Relaxed structures from a DFT study of a vacancy of N in AlN (P63mc)

They can include metastable forms and reference structures, such as a clean host or a free molecule. Learned potentials proposed many of the starting structures, and made any amorphous part.

A periodic cell (Al80N79, net moment 1 μB), relaxed in HSE06:
159
Lattice="-12.4285 0 0 6.2142 -5.3817 9.9579 -1.5536 13.4542 0" pbc="T T T"
Al -9.325 1.801 0.008
Al -6.216 1.796 0.005
Al -10.874 4.496 0.007
Al -4.659 4.483 0.001
Al -1.552 4.485 0.001
Al -12.417 7.173 0.005
Al -6.208 7.173 -0.001
Al -3.1 7.174 0.003
Al -7.768 9.87 0.002
Al -1.548 9.866 0.005
Al -9.328 12.561 0.006
Al -3.109 12.555 0.001
N -9.263 7.21 1.837
N -10.875 -0.895 1.899
N -7.772 -0.889 1.907
N -4.656 -0.893 1.899
N -1.547 -0.9 1.902
N -9.328 1.811 1.912
N -6.217 1.796 1.905
N -3.102 1.793 1.901
N 0.001 1.797 1.895
N -10.875 4.518 1.923
N -7.77 4.487 1.901
N -4.66 4.483 1.903
N -1.554 4.484 1.899
N -6.197 7.178 1.897
N -3.095 7.174 1.9
N 0.028 7.162 1.92
N -10.872 9.866 1.901
N -7.757 9.88 1.9
N -4.651 9.868 1.898
N -1.537 9.858 1.909
Al -10.877 0.9 2.49
Al -7.774 0.907 2.494
Al -4.66 0.9 2.488
Al -1.55 0.895 2.49
Al -9.331 3.61 2.509
Al -6.217 3.591 2.491
Al -3.106 3.587 2.493
Al -0.002 3.592 2.489
Al -10.792 6.33 2.48
Al -7.75 6.284 2.474
Al -4.651 6.279 2.49
Al -1.545 6.274 2.491
Al -9.308 8.984 2.476
Al -6.207 8.974 2.484
Al -3.1 8.968 2.489
Al 0.016 8.954 2.508
Al -10.877 11.661 2.49
Al -7.766 11.671 2.489
Al -4.658 11.661 2.487
Al -1.548 11.654 2.493
N -9.325 -1.802 4.391
N -6.215 -1.782 4.39
N -3.108 -1.795 4.388
N 0.009 -1.814 4.393
N -7.784 0.912 4.394
N -4.665 0.9 4.39
N -1.557 0.883 4.391
N 1.551 0.893 4.391
N -9.374 3.639 4.412
N -6.23 3.591 4.391
N -3.114 3.585 4.394
N -0.026 3.557 4.38
N -7.753 6.28 4.376
N -4.666 6.279 4.39
N -1.585 6.271 4.382
N 0.022 8.901 4.411
N -9.309 8.992 4.377
N -6.21 8.975 4.387
N -3.105 8.968 4.391
Al -9.326 7.179 4.888
Al -7.774 -0.891 4.978
Al -4.66 -0.893 4.978
Al -1.55 -0.912 4.977
Al 1.555 -0.902 4.982
Al -9.34 1.816 4.984
Al -6.221 1.797 4.978
Al -3.108 1.791 4.977
Al -0.006 1.778 4.979
Al -7.784 4.493 4.981
Al -4.67 4.485 4.976
Al -1.554 4.484 4.981
Al 1.457 4.527 5.029
Al -0.001 7.07 5.025
Al -6.212 7.183 4.978
Al -3.118 7.177 4.982
Al -1.54 9.838 4.984
Al -7.759 9.878 4.977
Al -4.657 9.867 4.979
Al 1.555 9.853 4.98
N -9.351 7.16 6.816
N -6.217 -3.59 6.878
N -3.109 -3.589 6.881
N -0.002 -3.59 6.883
N 3.104 -3.589 6.879
N -7.768 -0.897 6.88
N -4.661 -0.898 6.879
N -1.554 -0.905 6.877
N 1.554 -0.899 6.882
N -6.215 1.794 6.879
N -3.106 1.792 6.88
N 0 1.788 6.878
N 3.108 1.791 6.883
N -7.772 4.482 6.88
N -4.668 4.486 6.876
N -1.555 4.485 6.882
N 1.551 4.46 6.924
N -6.225 7.177 6.878
N -3.116 7.175 6.883
N -0.02 7.184 6.92
Al 3.1 8.958 7.448
Al -6.215 -1.795 7.469
Al -3.11 -1.795 7.47
Al 0 -1.796 7.469
Al 3.108 -1.795 7.468
Al -7.766 0.896 7.469
Al -4.662 0.896 7.464
Al -1.55 0.889 7.459
Al 1.555 0.895 7.47
Al -6.217 3.587 7.469
Al -3.112 3.592 7.458
Al -0.011 3.577 7.484
Al 3.111 3.58 7.48
Al -7.784 6.278 7.45
Al -4.671 6.279 7.469
Al -1.568 6.276 7.484
Al 1.536 6.268 7.46
Al -6.216 8.97 7.469
Al -3.11 8.969 7.473
Al -0.004 8.976 7.478
N -4.66 -4.483 9.37
N -1.558 -4.48 9.375
N 1.553 -4.478 9.378
N 4.661 -4.492 9.355
N -6.21 -1.791 9.373
N -3.111 -1.789 9.373
N 0 -1.794 9.37
N 3.11 -1.794 9.369
N -4.653 0.902 9.364
N -1.54 0.891 9.353
N 1.561 0.896 9.37
N 4.67 0.898 9.373
N -6.212 3.585 9.372
N -3.107 3.602 9.353
N -0.003 3.586 9.378
N 3.115 3.585 9.379
N -7.774 6.279 9.357
N -4.666 6.281 9.37
N -1.56 6.283 9.38
N 1.555 6.28 9.366
Al -3.088 1.805 9.915
Al -6.216 -3.589 9.952
Al 3.111 -3.589 9.957
Al -1.553 -0.897 9.957
Al -4.661 4.486 9.956
Al 1.557 4.484 9.954
Al -6.22 7.177 9.954
Al 0 7.179 9.955

A periodic cell (Al80N79, charge +1), relaxed in HSE06:
159
Lattice="-12.4285 0 0 6.2142 -5.3817 9.9579 -1.5536 13.4542 0" pbc="T T T"
Al -12.429 1.803 0.004
Al -9.316 1.799 0.002
Al -6.214 1.795 0.002
Al -3.113 1.799 0.001
Al -10.875 4.487 0.001
Al -7.768 4.485 0.004
Al -4.661 4.485 0.002
Al -1.553 4.486 0.001
Al -12.427 7.169 0.001
Al -9.32 7.174 0.003
Al -6.216 7.174 0.004
Al -3.108 7.169 0.002
Al -1.554 9.817 0.011
Al -10.868 9.862 0.005
Al -7.768 9.864 0.001
Al -4.668 9.862 0.005
Al -12.385 12.583 0.011
Al -9.315 12.56 0.001
Al -6.221 12.56 0.001
Al -3.15 12.583 0.011
N -10.883 -0.902 1.887
N -7.77 -0.898 1.898
N -4.657 -0.898 1.898
N -1.545 -0.902 1.886
N -9.324 1.79 1.9
N -6.214 1.792 1.901
N -3.104 1.79 1.898
N 0 1.794 1.899
N -10.876 4.485 1.902
N -7.768 4.484 1.907
N -4.659 4.484 1.903
N -1.553 4.486 1.9
N -9.321 7.175 1.907
N -6.214 7.175 1.907
N -3.106 7.18 1.9
N -0.001 7.18 1.899
N -10.875 9.867 1.9
N -7.767 9.867 1.902
N -4.66 9.866 1.9
N -1.553 9.876 1.887
Al -10.877 0.904 2.494
Al -7.767 0.897 2.491
Al -4.66 0.897 2.491
Al -1.552 0.904 2.493
Al -9.323 3.587 2.49
Al -6.212 3.586 2.489
Al -3.105 3.588 2.49
Al -0.001 3.591 2.491
Al -10.876 6.278 2.489
Al -7.768 6.277 2.492
Al -4.659 6.278 2.489
Al -1.553 6.279 2.49
Al -9.319 8.97 2.491
Al -6.216 8.969 2.491
Al -3.113 8.968 2.493
Al 0.006 8.969 2.493
Al -10.87 11.657 2.493
Al -7.767 11.661 2.49
Al -4.665 11.656 2.493
Al -1.553 11.661 2.498
N -9.324 -1.791 4.388
N -6.214 -1.792 4.389
N -3.104 -1.792 4.388
N 0 -1.793 4.388
N -7.768 0.897 4.39
N -4.66 0.897 4.39
N -1.553 0.894 4.388
N 1.552 0.894 4.389
N -9.323 3.586 4.393
N -6.214 3.587 4.394
N -3.106 3.586 4.389
N -0.001 3.586 4.39
N -7.768 6.279 4.406
N -4.659 6.28 4.393
N -1.553 6.279 4.39
N 1.552 6.28 4.393
N -9.323 8.972 4.394
N -6.213 8.972 4.394
N -3.104 8.973 4.389
N -0.003 8.973 4.389
Al -7.768 -0.895 4.979
Al -4.66 -0.895 4.979
Al -1.553 -0.896 4.985
Al 1.553 -0.896 4.985
Al -9.322 1.79 4.979
Al -6.213 1.791 4.978
Al -3.106 1.793 4.98
Al -0.001 1.793 4.981
Al -7.768 4.476 4.965
Al -4.657 4.482 4.976
Al -1.554 4.484 4.978
Al 1.55 4.483 4.976
Al -9.329 7.18 4.966
Al -6.207 7.18 4.966
Al -3.104 7.177 4.978
Al -0.003 7.177 4.978
Al -7.768 9.871 4.977
Al -4.658 9.87 4.98
Al -1.554 9.868 4.985
Al 1.551 9.87 4.979
N -6.214 -3.587 6.879
N -3.107 -3.588 6.881
N 0 -3.587 6.882
N 3.108 -3.588 6.88
N -7.768 -0.897 6.879
N -4.66 -0.897 6.88
N -1.553 -0.898 6.882
N 1.553 -0.898 6.882
N -6.214 1.795 6.881
N -3.106 1.793 6.88
N 0 1.792 6.88
N 3.107 1.794 6.881
N -7.768 4.484 6.891
N -4.659 4.484 6.879
N -1.553 4.485 6.88
N 1.553 4.484 6.879
N -9.322 7.176 6.891
N -6.214 7.176 6.891
N -3.108 7.177 6.88
N 0.001 7.176 6.88
Al -7.768 6.279 7.363
Al -6.214 -1.789 7.467
Al -3.106 -1.791 7.47
Al 0 -1.793 7.473
Al 3.107 -1.791 7.469
Al -7.768 0.896 7.467
Al -4.658 0.896 7.468
Al -1.553 0.896 7.472
Al 1.552 0.896 7.47
Al -6.204 3.583 7.461
Al -3.104 3.585 7.467
Al -0.003 3.585 7.467
Al 3.097 3.583 7.462
Al -4.652 6.273 7.461
Al -1.554 6.277 7.465
Al 1.545 6.273 7.461
Al -6.215 8.981 7.462
Al -3.106 8.971 7.469
Al -0.001 8.971 7.469
Al 3.108 8.981 7.462
N -4.669 -4.491 9.365
N -1.556 -4.486 9.37
N 1.556 -4.486 9.369
N 4.669 -4.491 9.364
N -6.214 -1.794 9.368
N -3.109 -1.795 9.371
N 0 -1.794 9.373
N 3.109 -1.794 9.369
N -4.661 0.9 9.37
N -1.554 0.897 9.373
N 1.554 0.9 9.371
N 4.661 0.901 9.369
N -6.216 3.599 9.365
N -3.109 3.588 9.37
N 0.001 3.588 9.37
N 3.108 3.599 9.365
N -4.67 6.275 9.364
N -1.554 6.277 9.367
N 1.563 6.274 9.364

A periodic cell (Al80N79, charge +3), relaxed in HSE06:
159
Lattice="-12.4285 0 0 6.2142 -5.3817 9.9579 -1.5536 13.4542 0" pbc="T T T"
Al -12.435 1.775 0.008
Al -6.214 1.793 0.011
Al -3.112 1.799 0.019
Al -4.662 4.479 0.001
Al -6.197 7.174 0.004
Al -3.124 7.175 0.004
Al -7.759 9.885 0.015
Al -4.662 9.873 0.019
Al -1.562 9.885 0.013
Al -12.425 12.564 0.008
Al -9.32 12.563 0.01
Al -6.21 12.564 0.021
Al -3.115 12.559 0.019
Al -10.875 6.278 1.762
N -10.874 -0.896 1.903
N -7.766 -0.898 1.906
N -4.656 -0.893 1.911
N -1.561 -0.898 1.909
N -9.317 1.79 1.901
N -6.211 1.793 1.908
N -3.11 1.796 1.911
N -0.004 1.79 1.907
N -10.875 4.456 1.869
N -7.768 4.485 1.9
N -4.661 4.481 1.903
N -1.553 4.487 1.901
N -9.298 7.191 1.87
N -6.214 7.176 1.902
N -3.108 7.177 1.902
N -0.023 7.192 1.87
N -10.875 9.866 1.898
N -7.766 9.872 1.911
N -4.661 9.871 1.911
N -1.555 9.871 1.907
Al -10.873 0.896 2.482
Al -7.759 0.894 2.488
Al -4.66 0.9 2.503
Al -1.565 0.895 2.492
Al -9.311 3.58 2.46
Al -6.21 3.581 2.492
Al -3.111 3.584 2.494
Al -0.01 3.582 2.463
Al -7.76 6.273 2.461
Al -4.661 6.271 2.472
Al -1.561 6.274 2.462
Al -9.323 8.983 2.465
Al -6.212 8.971 2.486
Al -3.109 8.973 2.486
Al 0.001 8.984 2.465
Al -10.874 11.667 2.488
Al -7.763 11.672 2.492
Al -4.665 11.664 2.506
Al -1.556 11.672 2.485
N -9.321 -1.793 4.39
N -6.205 -1.773 4.396
N -3.115 -1.796 4.407
N -0.003 -1.769 4.384
N -7.749 0.891 4.394
N -4.659 0.902 4.41
N -1.576 0.893 4.396
N 1.555 0.91 4.39
N -9.308 3.58 4.373
N -6.219 3.584 4.401
N -3.102 3.587 4.402
N -0.014 3.58 4.375
N -7.759 6.271 4.374
N -4.661 6.261 4.374
N -1.563 6.273 4.374
N -9.322 8.991 4.375
N -6.22 8.961 4.392
N -3.101 8.965 4.392
N -0.001 8.993 4.375
Al -7.766 -0.899 4.979
Al -4.655 -0.881 5.001
Al -1.565 -0.897 4.981
Al 1.556 -0.892 4.979
Al -9.29 1.741 4.972
Al -0.031 1.74 4.972
Al -6.204 1.79 4.997
Al -3.118 1.794 4.999
Al -7.757 4.476 4.99
Al -4.661 4.473 4.978
Al -1.565 4.478 4.991
Al -6.163 7.173 4.974
Al -3.159 7.175 4.973
Al -7.733 9.921 4.974
Al -4.662 9.867 4.982
Al -1.587 9.927 4.975
Al 1.553 9.889 4.994
Al 1.553 4.065 5.114
Al -8.964 7.387 5.113
Al -0.36 7.39 5.114
N -6.222 -3.599 6.868
N -3.106 -3.598 6.876
N 0.008 -3.594 6.868
N 3.106 -3.587 6.881
N -7.773 -0.899 6.876
N -4.661 -0.892 6.922
N -1.547 -0.901 6.877
N 1.553 -0.893 6.876
N -6.207 1.792 6.92
N -3.113 1.792 6.921
N 0.005 1.807 6.867
N 3.103 1.808 6.867
N -7.773 4.49 6.879
N -4.66 4.493 6.876
N -1.548 4.49 6.88
N 1.553 4.49 6.877
N -9.327 7.175 6.876
N -6.222 7.172 6.869
N -3.097 7.172 6.867
N 0.005 7.176 6.876
Al -6.228 -1.8 7.461
Al -3.093 -1.806 7.459
Al 0.005 -1.792 7.472
Al 3.102 -1.784 7.473
Al -7.779 0.889 7.459
Al -4.661 0.895 7.506
Al -1.542 0.887 7.46
Al 1.553 0.895 7.468
Al -6.209 3.601 7.461
Al -3.112 3.601 7.462
Al -0.03 3.579 7.505
Al 3.136 3.579 7.505
Al -7.745 6.263 7.505
Al -4.659 6.282 7.473
Al -1.576 6.262 7.505
Al 1.552 6.28 7.484
Al -6.213 8.97 7.472
Al -3.105 8.969 7.471
Al 0.006 9.005 7.507
Al 3.097 9.003 7.506
N -4.663 -4.483 9.368
N -1.544 -4.49 9.366
N 1.556 -4.486 9.379
N 4.651 -4.49 9.38
N -6.236 -1.816 9.358
N -3.086 -1.813 9.358
N 0.005 -1.801 9.367
N 3.103 -1.798 9.369
N -1.527 0.891 9.356
N 1.554 0.895 9.366
N 4.634 0.891 9.356
N -6.223 3.62 9.358
N -3.098 3.619 9.359
N 0.002 3.592 9.381
N 3.105 3.593 9.381
N -7.774 6.29 9.379
N -4.659 6.289 9.367
N -1.546 6.288 9.379
N 1.551 6.279 9.359
N -4.661 0.898 9.529
Al -4.66 -1 9.89
Al -6.301 1.846 9.892
Al -3.02 1.846 9.892
Al -3.096 -3.607 9.956
Al -1.54 -0.906 9.951
Al 4.647 -0.904 9.953
Al -4.661 4.503 9.953

A periodic cell (Al80N79, charge -2, net moment 1 μB), relaxed in HSE06:
159
Lattice="-12.4285 0 0 6.2142 -5.3817 9.9579 -1.5536 13.4542 0" pbc="T T T"
Al -9.348 1.789 0.037
Al -10.875 4.483 -0.001
Al -7.778 4.509 0.037
Al -4.65 4.515 0.033
Al -6.214 7.178 0.004
Al -7.769 9.87 -0.001
Al -9.343 12.536 0.03
N -10.873 -0.897 1.887
N -7.771 -0.921 1.93
N -4.661 -0.908 1.906
N -1.556 -0.9 1.885
N -9.346 1.804 1.937
N -6.222 1.797 1.877
N -3.101 1.796 1.908
N -0.005 1.791 1.903
N -10.882 4.488 1.902
N -7.79 4.501 1.937
N -4.64 4.501 1.934
N -1.55 4.485 1.899
N -9.327 7.181 1.899
N -6.211 7.178 1.908
N -3.098 7.179 1.884
N -0.001 7.156 1.857
N -10.86 9.87 1.861
N -7.763 9.858 1.903
N -4.657 9.868 1.884
N -1.546 9.865 1.857
Al 0.016 8.958 2.423
Al -10.886 0.886 2.506
Al -7.766 0.898 2.458
Al -4.675 0.901 2.456
Al -1.557 0.888 2.492
Al -9.334 3.593 2.509
Al -6.214 3.584 2.455
Al -3.099 3.585 2.497
Al -0.003 3.586 2.492
Al -10.883 6.284 2.491
Al -7.771 6.291 2.502
Al -4.647 6.292 2.504
Al -1.551 6.282 2.485
Al -9.326 8.976 2.494
Al -6.203 8.975 2.496
Al -3.095 8.976 2.473
Al -10.883 11.651 2.496
Al -7.764 11.654 2.498
Al -4.658 11.659 2.488
Al -1.553 11.652 2.473
N 0.004 -1.803 4.345
N 0.07 8.929 4.261
N -3.099 8.97 4.342
N -9.329 -1.8 4.389
N -6.207 -1.798 4.4
N -3.095 -1.8 4.39
N -7.77 0.892 4.381
N -4.658 0.89 4.379
N -1.549 0.881 4.396
N 1.546 0.884 4.401
N -9.329 3.59 4.406
N -6.213 3.588 4.379
N -3.098 3.583 4.399
N -0.002 3.585 4.394
N -7.766 6.29 4.399
N -4.651 6.289 4.398
N -1.553 6.281 4.38
N 1.552 6.276 4.388
N -9.313 8.976 4.391
N -6.199 8.977 4.398
Al -7.776 -0.907 4.974
Al -4.646 -0.906 4.978
Al -1.522 -0.931 4.991
Al 1.533 -0.929 5.009
Al -9.326 1.784 4.972
Al -6.214 1.787 4.957
Al -3.102 1.781 4.972
Al -0.001 1.786 4.986
Al -7.765 4.487 4.968
Al -4.657 4.487 4.968
Al -1.551 4.497 4.986
Al 1.547 4.493 4.987
Al -9.33 7.184 4.981
Al -6.204 7.183 4.984
Al -3.088 7.208 5.004
Al -0.008 7.205 4.989
Al -1.465 9.813 5.014
Al -7.761 9.863 4.989
Al -4.616 9.857 4.99
Al 1.527 9.856 4.992
N -6.203 -3.597 6.886
N -3.047 -3.609 6.891
N 3.087 -3.593 6.878
N -7.77 -0.909 6.878
N -4.636 -0.917 6.884
N -1.505 -0.936 6.893
N 1.559 -0.856 6.897
N -6.21 1.779 6.866
N -3.093 1.778 6.875
N -0.001 1.805 6.886
N 3.112 1.805 6.874
N -7.764 4.488 6.871
N -4.665 4.468 6.871
N -1.554 4.498 6.883
N 1.548 4.498 6.884
N -9.325 7.178 6.877
N -6.217 7.175 6.881
N -3.139 7.151 6.891
N -0.01 7.197 6.875
Al -6.215 3.576 7.449
Al -0.285 9.132 7.389
Al -6.21 -1.801 7.462
Al -3.058 -1.823 7.484
Al 3.071 -1.815 7.47
Al -7.773 0.885 7.451
Al -4.649 0.881 7.455
Al -1.534 0.867 7.471
Al 1.555 0.907 7.475
Al -3.099 3.584 7.455
Al -0.006 3.601 7.469
Al 3.104 3.598 7.454
Al -7.774 6.288 7.458
Al -4.666 6.271 7.466
Al -1.558 6.324 7.472
Al 1.526 6.316 7.464
Al -6.182 8.971 7.47
Al 3.075 8.977 7.465
Al 0.057 -1.914 7.561
Al -2.971 8.981 7.554
N -6.216 3.578 9.349
N -4.678 -4.48 9.371
N 1.566 -4.493 9.396
N 4.657 -4.48 9.368
N -6.215 -1.792 9.368
N -3.106 -1.794 9.39
N 3.103 -1.785 9.381
N -4.657 0.893 9.356
N -1.561 0.912 9.374
N 1.562 0.924 9.377
N 4.657 0.893 9.35
N -3.106 3.586 9.356
N -0.002 3.59 9.37
N 3.107 3.595 9.352
N -7.773 6.285 9.356
N -4.678 6.262 9.362
N -1.565 6.276 9.382
N 1.549 6.279 9.364
N -1.638 -4.531 9.486
N -0.001 -1.695 9.492
Al -0.023 -3.575 9.828
Al 3.086 -3.593 9.946
Al -6.216 1.781 9.93
Al 3.114 1.805 9.948
Al -4.661 4.48 9.934
Al 1.552 4.493 9.946
Al 4.661 4.49 9.93
Al -6.215 7.179 9.95
Al -0.008 7.193 9.947
Al 3.096 7.181 9.946
Al -6.226 -3.59 9.955
Al 4.656 -0.899 9.952
Al -3.111 1.8 9.953

A periodic cell (Al80N79, charge -1), relaxed in HSE06:
159
Lattice="-12.4285 0 0 6.2142 -5.3817 9.9579 -1.5536 13.4542 0" pbc="T T T"
Al -9.328 1.808 0.015
Al -6.218 1.8 0.012
Al -10.872 4.507 0.017
Al -7.771 4.487 0.001
Al -4.656 4.483 0.004
Al -1.546 4.486 0.004
Al -12.405 7.169 0.015
Al -6.209 7.167 0.004
Al -3.092 7.169 0.009
Al -10.875 9.865 -0.001
Al -7.775 9.866 0.009
Al -1.54 9.862 0.01
Al -9.335 12.563 0.013
N -9.208 7.241 1.763
N -10.875 -0.894 1.898
N -7.776 -0.883 1.913
N -4.654 -0.889 1.894
N -1.542 -0.902 1.897
N -9.331 1.824 1.919
N -6.219 1.8 1.91
N -3.097 1.795 1.902
N 0.003 1.798 1.889
N -10.875 4.536 1.919
N -7.772 4.49 1.9
N -4.657 4.482 1.906
N -1.55 4.485 1.899
N -6.184 7.175 1.898
N -3.086 7.171 1.902
N 0.046 7.154 1.916
N -10.869 9.866 1.901
N -7.752 9.889 1.903
N -4.645 9.867 1.892
N -1.523 9.852 1.917
Al -10.878 0.903 2.491
Al -7.781 0.915 2.499
Al -4.658 0.903 2.483
Al -1.545 0.895 2.488
Al -9.346 3.635 2.53
Al -6.221 3.597 2.494
Al -3.098 3.591 2.498
Al 0.011 3.602 2.494
Al -7.751 6.292 2.473
Al -4.642 6.28 2.495
Al -1.526 6.278 2.499
Al -10.717 6.376 2.531
Al 0.032 8.929 2.53
Al -9.302 8.978 2.476
Al -6.203 8.974 2.479
Al -3.093 8.965 2.487
Al -1.543 11.648 2.494
Al -10.878 11.656 2.494
Al -7.764 11.676 2.487
Al -4.657 11.659 2.478
N -9.327 -1.807 4.394
N -6.212 -1.773 4.389
N -3.108 -1.797 4.381
N 0.014 -1.824 4.394
N -7.791 0.918 4.397
N -4.665 0.904 4.386
N -1.558 0.872 4.388
N 1.552 0.887 4.392
N -0.037 3.531 4.376
N -6.236 3.593 4.391
N -3.113 3.588 4.398
N -9.401 3.661 4.432
N -7.732 6.283 4.374
N -4.666 6.283 4.393
N -1.607 6.275 4.38
N 0.03 8.868 4.433
N -9.293 9.014 4.377
N -6.204 8.979 4.384
N -3.103 8.969 4.392
Al -9.376 7.152 4.793
Al -7.777 -0.89 4.975
Al -4.657 -0.89 4.972
Al -1.548 -0.922 4.971
Al 1.557 -0.906 4.983
Al -9.351 1.835 4.987
Al -6.224 1.801 4.974
Al -3.105 1.793 4.971
Al -0.006 1.774 4.977
Al -7.798 4.504 4.98
Al -4.673 4.489 4.972
Al -1.537 4.494 4.983
Al -6.214 7.186 4.977
Al -3.118 7.177 4.984
Al -1.526 9.819 4.987
Al 1.558 9.837 4.98
Al -7.755 9.881 4.975
Al -4.653 9.867 4.976
Al 1.388 4.591 5.081
Al 0.025 6.975 5.075
N -9.368 7.15 6.782
N -6.216 -3.591 6.878
N -3.111 -3.588 6.88
N -0.008 -3.585 6.888
N 3.101 -3.589 6.883
N -7.766 -0.9 6.878
N -4.661 -0.9 6.871
N -1.557 -0.912 6.869
N 1.554 -0.901 6.884
N -6.214 1.793 6.873
N -3.105 1.792 6.873
N -0.001 1.778 6.876
N 3.113 1.782 6.887
N -7.774 4.478 6.882
N -4.674 4.488 6.871
N -1.555 4.486 6.888
N -6.232 7.178 6.88
N -3.129 7.176 6.89
N 1.551 4.415 6.985
N -0.058 7.204 6.98
Al -1.549 0.881 7.447
Al -3.114 3.598 7.445
Al -7.805 6.279 7.432
Al 1.512 6.252 7.421
Al 3.095 8.941 7.428
Al -6.213 -1.797 7.468
Al -3.112 -1.796 7.469
Al -0.003 -1.796 7.47
Al 3.111 -1.798 7.468
Al -7.762 0.893 7.469
Al -4.662 0.896 7.456
Al 1.556 0.894 7.472
Al -6.22 3.587 7.467
Al -0.017 3.564 7.499
Al 3.114 3.567 7.493
Al -4.681 6.279 7.47
Al -1.583 6.278 7.501
Al -6.218 8.969 7.469
Al -3.112 8.969 7.477
Al -0.012 8.982 7.49
N 4.662 -4.495 9.346
N -4.647 0.903 9.346
N -1.53 0.881 9.332
N -3.11 3.613 9.333
N -4.659 -4.481 9.37
N -1.561 -4.477 9.381
N 1.552 -4.465 9.392
N -6.206 -1.789 9.37
N -3.113 -1.786 9.37
N 0 -1.792 9.373
N 3.114 -1.792 9.37
N 1.565 0.895 9.372
N 4.677 0.896 9.371
N -6.208 3.582 9.369
N -0.013 3.578 9.393
N 3.127 3.578 9.393
N -7.777 6.276 9.351
N -4.671 6.282 9.372
N -1.572 6.281 9.396
N 1.553 6.278 9.358
Al -6.217 -3.588 9.948
Al -3.075 1.812 9.88
Al 1.559 4.482 9.939
Al 0 7.178 9.941
Al 3.101 7.168 9.95
Al 3.116 -3.587 9.956
Al -6.226 7.176 9.952

A periodic cell (Al80N79, charge +2, net moment 1 μB), relaxed in HSE06:
159
Lattice="-12.4285 0 0 6.2142 -5.3817 9.9579 -1.5536 13.4542 0" pbc="T T T"
Al -12.433 1.782 0.003
Al -6.214 1.793 0.006
Al -3.11 1.795 0.011
Al -4.661 4.482 0.001
Al -6.203 7.176 0.001
Al -3.119 7.176 0.001
Al -7.761 9.879 0.007
Al -4.661 9.871 0.012
Al -1.561 9.879 0.006
Al -12.427 12.562 0.004
Al -9.32 12.561 0.006
Al -6.212 12.562 0.014
Al -3.112 12.559 0.013
N -10.875 -0.897 1.901
N -7.766 -0.897 1.905
N -4.658 -0.895 1.908
N -1.557 -0.897 1.907
N -9.319 1.792 1.902
N -6.212 1.793 1.906
N -3.108 1.795 1.907
N -0.002 1.792 1.904
N -10.875 4.459 1.88
N -7.768 4.486 1.898
N -4.661 4.484 1.903
N -1.553 4.486 1.899
N -9.299 7.19 1.88
N -6.214 7.177 1.901
N -3.107 7.177 1.901
N -0.022 7.19 1.88
N -10.875 9.866 1.897
N -7.767 9.87 1.906
N -4.661 9.87 1.907
N -1.554 9.869 1.903
Al -10.875 6.279 1.97
Al -10.874 0.895 2.486
Al -7.762 0.896 2.49
Al -4.66 0.898 2.499
Al -1.56 0.896 2.493
Al -9.308 3.58 2.472
Al -6.21 3.583 2.49
Al -3.111 3.584 2.491
Al -0.013 3.58 2.473
Al -7.756 6.272 2.473
Al -4.661 6.276 2.482
Al -1.566 6.273 2.473
Al -9.322 8.986 2.475
Al -6.212 8.972 2.489
Al -3.109 8.973 2.488
Al 0 8.986 2.474
Al -10.875 11.667 2.487
Al -7.764 11.668 2.494
Al -4.663 11.663 2.501
Al -1.555 11.667 2.489
N -9.322 -1.795 4.388
N -6.212 -1.787 4.397
N -3.111 -1.793 4.402
N 0.001 -1.786 4.388
N -7.761 0.899 4.395
N -4.661 0.9 4.404
N -1.561 0.899 4.397
N 1.554 0.903 4.389
N -9.318 3.593 4.378
N -6.218 3.587 4.396
N -3.104 3.588 4.397
N -0.003 3.593 4.379
N -7.771 6.275 4.379
N -4.661 6.273 4.384
N -1.551 6.275 4.379
N -9.327 8.973 4.38
N -6.217 8.966 4.391
N -3.104 8.968 4.39
N 0.005 8.974 4.379
Al -7.768 -0.897 4.979
Al -4.658 -0.89 4.993
Al -1.557 -0.897 4.98
Al 1.554 -0.895 4.979
Al -9.311 1.77 4.977
Al -6.209 1.792 4.991
Al -3.113 1.793 4.992
Al -0.01 1.769 4.978
Al 1.554 4.292 5.044
Al -7.76 4.48 4.986
Al -4.661 4.481 4.978
Al -1.562 4.48 4.987
Al -6.19 7.179 4.979
Al -3.131 7.18 4.979
Al -9.156 7.274 5.044
Al -0.167 7.275 5.044
Al -7.75 9.888 4.979
Al -4.661 9.868 4.98
Al -1.571 9.892 4.98
Al 1.553 9.881 4.988
N -6.219 -3.595 6.874
N -3.106 -3.594 6.878
N 0.005 -3.591 6.875
N 3.106 -3.589 6.879
N -7.772 -0.898 6.878
N -4.661 -0.893 6.908
N -1.549 -0.899 6.879
N 1.554 -0.894 6.877
N -6.21 1.793 6.906
N -3.111 1.793 6.907
N 0.003 1.802 6.874
N 3.104 1.803 6.873
N -7.772 4.489 6.877
N -4.66 4.49 6.877
N -1.549 4.489 6.878
N 1.554 4.49 6.877
N -9.326 7.175 6.877
N -6.219 7.174 6.875
N -3.101 7.174 6.874
N 0.004 7.175 6.877
Al -6.224 -1.798 7.462
Al -3.097 -1.802 7.46
Al 0.004 -1.793 7.47
Al 3.103 -1.789 7.471
Al -7.776 0.892 7.461
Al -4.661 0.896 7.493
Al -1.545 0.891 7.461
Al 1.554 0.896 7.468
Al -6.211 3.598 7.462
Al -3.109 3.598 7.462
Al -0.016 3.582 7.488
Al 3.123 3.582 7.487
Al -7.754 6.272 7.488
Al -4.66 6.282 7.471
Al -1.567 6.271 7.488
Al 1.553 6.281 7.481
Al -6.213 8.97 7.471
Al -3.105 8.97 7.471
Al 0.002 8.99 7.49
Al 3.102 8.989 7.488
N -4.662 -4.483 9.369
N -1.548 -4.487 9.368
N 1.555 -4.486 9.374
N 4.655 -4.488 9.374
N -6.228 -1.807 9.362
N -3.094 -1.806 9.362
N 0.004 -1.798 9.368
N 3.104 -1.797 9.369
N -1.537 0.894 9.361
N 1.554 0.896 9.367
N 4.644 0.894 9.361
N -6.22 3.609 9.361
N -3.101 3.608 9.362
N 0.002 3.592 9.375
N 3.105 3.592 9.374
N -7.773 6.286 9.373
N -4.66 6.286 9.368
N -1.548 6.285 9.374
N 1.552 6.28 9.365
N -4.661 0.899 9.47
Al -4.661 -0.961 9.903
Al -6.27 1.828 9.905
Al -3.052 1.827 9.904
Al -3.1 -3.6 9.956
Al -1.544 -0.903 9.951
Al 4.651 -0.902 9.952
Al -4.661 4.498 9.952
